Relaxed structures: In0.9375Ga0.0625As/In0.875Al0.125P on AlAs0.375Sb0.625(001)

Each layer is strained to the substrate's lattice, and an alloy is one quasirandom cell.

Bulk In0.875Al0.125P, strained in its (001) plane (In0.875Al0.125P), relaxed in r2SCAN+rVV10:
{"group": "C2", "cell": {"a": 11.954, "b": 11.954, "c": 11.321, "beta": 90.0}, "sites": [["Al", "4c", 0.1229, 0.6248, 0.3777], ["In", "4c", 0.1227, 0.6249, 0.8723], ["In", "4c", 0.1248, 0.3773, 0.1269], ["In", "4c", 0.1249, 0.8728, 0.6222], ["In", "4c", 0.1251, 0.8728, 0.1283], ["In", "4c", 0.1251, 0.3772, 0.6226], ["In", "4c", 0.1274, 0.1248, 0.3777], ["In", "4c", 0.1274, 0.1252, 0.8723], ["P", "2a", 0, 0.2511, 0], ["P", "2a", 0, 0.7502, 0], ["P", "2b", 0, 0.25, 0.5], ["P", "2b", 0, 0.7376, 0.5], ["P", "4c", 0.0004, 0.9996, 0.253], ["P", "4c", 0.0063, 0.5061, 0.2581], ["P", "4c", 0.2431, 0.7445, 0.2608], ["P", "4c", 0.2437, 0.506, 0.4922], ["P", "4c", 0.2495, 0.4995, 0.9972], ["P", "4c", 0.2499, 0.2502, 0.2502]]}

A superlattice of the two layers (3 Al, 24 As, 1 Ga, 44 In and 24 P atoms), relaxed in r2SCAN:
96
Lattice="8.4527 0 0 0 8.4527 0 0 0 35.4391" pbc="T T T"
In 0.011 0.011 0.722
In 4.215 0.011 0.779
In 0.012 4.217 0.768
In 4.215 4.217 0.79
As 2.097 0.018 2.318
As 6.355 0.01 2.285
As 2.107 4.21 2.34
As 6.346 4.218 2.305
In 2.109 6.345 3.848
In 6.345 6.345 3.827
In 2.108 2.109 3.907
In 6.345 2.109 3.853
As 4.253 2.112 5.431
As 8.427 2.113 5.44
As 4.234 6.342 5.378
As 8.446 6.341 5.386
In 4.254 4.251 6.956
In 8.427 4.251 6.96
In 4.254 8.43 6.956
In 8.426 8.43 6.959
As 2.114 0 8.457
As 2.113 4.227 8.463
As 6.342 4.327 8.561
As 6.341 8.354 8.555
In 2.109 2.109 9.999
In 6.344 2.11 10.001
In 2.11 6.344 9.998
Ga 6.343 6.344 9.997
As 4.327 6.345 11.43
As 8.352 6.353 11.449
As 0 2.099 11.548
As 4.227 2.108 11.529
In 4.25 4.254 13.017
In 8.429 4.253 13.029
In 4.249 8.425 13.035
In 8.427 8.425 13.081
As 2.118 4.253 14.538
As 6.334 4.234 14.592
As 2.135 8.427 14.587
As 6.313 8.445 14.641
In 2.143 2.136 16.09
In 2.143 6.317 16.145
In 6.307 2.135 16.15
In 6.307 6.317 16.17
As 0.015 2.112 17.616
As 4.207 2.225 17.725
As 0.007 6.341 17.651
As 4.215 6.228 17.759
In 0.009 0.011 19.171
In 4.215 0.011 19.16
In 0.008 4.214 19.165
Al 4.216 4.215 19.192
P 2.213 4.21 20.531
P 6.239 4.215 20.501
P 2.114 0.016 20.614
P 6.337 0.009 20.582
In 6.322 2.13 22.003
In 2.129 6.321 21.995
In 6.321 6.321 21.975
In 2.131 2.131 22.052
P 4.232 6.34 23.437
P 8.445 6.33 23.407
P 4.25 2.112 23.493
P 8.429 2.12 23.462
In 4.253 4.25 24.894
In 8.425 4.249 24.884
In 4.251 8.428 24.901
In 8.425 8.428 24.893
P 2.111 4.228 26.274
P 2.12 8.451 26.305
P 6.341 4.333 26.373
P 6.328 8.345 26.403
In 2.135 2.131 27.72
In 6.322 2.129 27.72
In 2.133 6.323 27.719
Al 6.325 6.321 27.72
P 8.348 6.339 29.012
P 0.001 2.111 29.11
P 4.335 6.236 29.096
P 4.23 2.215 29.193
Al 4.25 4.248 30.479
In 8.431 4.251 30.487
In 4.251 8.428 30.486
In 8.43 8.425 30.492
P 6.231 4.233 31.843
P 2.223 4.254 31.789
P 2.117 8.432 31.888
P 6.337 8.448 31.946
In 2.138 2.141 33.265
In 6.317 2.141 33.324
In 2.138 6.316 33.315
In 6.316 6.313 33.342
P 0.017 2.138 34.715
P 0.01 6.317 34.745
P 4.21 2.119 34.768
P 4.217 6.336 34.8
